Relaxed structures from a DFT study of the aqueous oxidation of the Ge-Si bond of GeH2(SiH3)-SiH3 (a cluster model of SiGe) by H2O2 with HCl; 3 further explicit waters, its parts already together, one-step oxidation

They can include metastable forms and fragments. Learned potentials proposed many of the starting structures.

The reactants' complex (1 Cl, 1 Ge, 17 H, 5 O and 2 Si atoms, singlet), relaxed in B3LYP-D4 in a continuum of water:
26
pbc="F F F"
Si 2.194 -0.076 -2.521
Ge 1.095 -1.755 -1.223
Si 2.303 -2.273 0.781
O -1.65 1.138 -1.475
O -0.431 1.854 -1.235
Cl 0.817 1.078 1.482
O -1.516 -0.977 1.808
O -2.953 0.88 0.813
O -1.791 2.677 2.208
H 3.424 -0.667 -3.116
H 1.332 0.406 -3.632
H 2.598 1.08 -1.684
H 0.995 -3.035 -2.089
H -0.355 -1.347 -0.893
H 3.325 -1.238 1.074
H 3.012 -3.57 0.598
H 1.395 -2.409 1.947
H -1.35 0.265 -1.798
H -0.113 1.526 -0.347
H -1.393 -1.708 1.181
H -2.59 1.672 1.37
H -0.675 -0.457 1.755
H -2.535 0.989 -0.097
H -2.471 0.056 1.215
H -1.79 3.563 1.813
H -0.878 2.325 2.065

The products' complex (1 Cl, 1 Ge, 17 H, 5 O and 2 Si atoms, singlet), relaxed in B3LYP-D4 in a continuum of water:
26
pbc="F F F"
Si -1.205 -1.124 2.303
Ge -0.593 1.057 1.541
Si -2.585 -0.038 -1.515
O 0.815 1.777 -2.1
O -1.008 0.012 -1.001
Cl -0.199 2.072 3.543
O 2.584 -1.197 0.546
O 0.519 -2.102 -0.948
O 3.185 1.006 -0.95
H -1.754 -1.966 1.215
H 0.008 -1.764 2.87
H -2.222 -0.961 3.371
H -1.695 1.955 0.964
H 0.762 1.241 0.857
H -2.76 -1.102 -2.534
H -3.495 -0.301 -0.373
H -2.897 1.289 -2.094
H 0.563 2.673 -1.829
H -0.46 -0.837 -0.985
H 0.129 1.191 -1.704
H 2.817 -0.368 0.053
H 2.255 -0.893 1.405
H 0.108 -2.863 -0.51
H 1.278 -1.834 -0.362
H 3.509 1.744 -0.412
H 2.34 1.332 -1.351
